Relaxed crystal structures

K2IrF6 (P-3m1), relaxed in PBE:
{"group": "P-3m1", "cell": {"a": 5.895, "c": 4.775}, "sites": [["K", "2d", "1/3", "2/3", 0.2878], ["Ir", "1a", 0, 0, 0], ["F", "6i", 0.1613, 0.8387, 0.7756]]}

LiIrF6 (R-3), relaxed in PBE:
{"group": "R-3", "cell": {"a": 5.34, "c": 13.716}, "sites": [["Ir", "3a", 0, 0, 0], ["Li", "3b", 0, 0, 0.5], ["F", "18f", 0.2532, 0.3185, 0.0803]]}

AgIrF7 (Imma), relaxed in PBE:
{"group": "Imma", "cell": {"a": 7.915, "b": 11.805, "c": 7.586}, "sites": [["Ag", "4c", 0.25, 0.25, 0.25], ["Ir", "4a", 0, 0, 0], ["F", "4e", 0, 0.25, 0.3257], ["F", "8h", 0, 0.991, 0.2463], ["F", "16j", 0.1702, 0.114, 0.0115]]}

AgIrF6 (P42/mcm), relaxed in PBE:
{"group": "P4_2/mcm", "cell": {"a": 5.057, "c": 9.486}, "sites": [["Ir", "2a", 0, 0, 0], ["Ag", "2d", 0.5, 0.5, 0.25], ["F", "8o", 0.1917, 0.1917, 0.141], ["F", "4j", 0.2674, 0.2674, 0.5]]}

AgIrF8 (P4/nmm), relaxed in PBE:
{"group": "P4/nmm", "origin": 2, "cell": {"a": 5.804, "c": 13.82}, "sites": [["Ag", "2c", 0.25, 0.25, 0.0017], ["Ir", "2c", 0.25, 0.25, 0.3428], ["F", "4d", 0, 0, 0], ["F", "2c", 0.25, 0.25, 0.2063], ["F", "2c", 0.25, 0.25, 0.4777], ["F", "8j", 0.4774, 0.4774, 0.3419]]}

AgIrF8 (P4212), relaxed in PBE:
{"group": "P42_12", "cell": {"a": 5.678, "c": 13.824}, "sites": [["Ag", "2c", 0, 0.5, 0.0017], ["Ir", "2c", 0, 0.5, 0.3416], ["F", "4e", 0.3065, 0.3065, 0], ["F", "2c", 0, 0.5, 0.205], ["F", "2c", 0, 0.5, 0.4765], ["F", "8g", 0.2782, 0.6752, 0.3406]]}

PdIrF8 (Imm2), relaxed in PBE:
{"group": "Imm2", "cell": {"a": 6.746, "b": 7.137, "c": 5.985}, "sites": [["Pd", "2a", 0, 0, 0], ["Ir", "2b", 0, 0.5, 0.2456], ["F", "4c", 0.2041, 0, 0.2152], ["F", "4c", 0.2105, 0, 0.7399], ["F", "4d", 0, 0.3031, 0.4486], ["F", "4d", 0, 0.3141, 0.0073]]}

PdF2 (P42/mnm), relaxed in PBE:
{"group": "P4_2/mnm", "cell": {"a": 5.083, "c": 3.369}, "sites": [["Pd", "2a", 0, 0, 0], ["F", "4f", 0.3008, 0.3008, 0]]}

PdIrF8 (P4212), relaxed in PBE:
{"group": "P42_12", "cell": {"a": 5.44, "c": 14.261}, "sites": [["Pd", "2c", 0, 0.5, 0.0005], ["Ir", "2c", 0, 0.5, 0.3387], ["F", "4e", 0.3212, 0.3212, 0], ["F", "2c", 0, 0.5, 0.2063], ["F", "2c", 0, 0.5, 0.4695], ["F", "8g", 0.29, 0.6832, 0.3377]]}

PdIrF7 (Imma), relaxed in PBE:
{"group": "Imma", "cell": {"a": 7.565, "b": 11.17, "c": 6.986}, "sites": [["Pd", "4c", 0.25, 0.25, 0.25], ["Ir", "4a", 0, 0, 0], ["F", "4e", 0, 0.25, 0.3587], ["F", "8h", 0, 0.9826, 0.2668], ["F", "16j", 0.1834, 0.122, 0.0226]]}
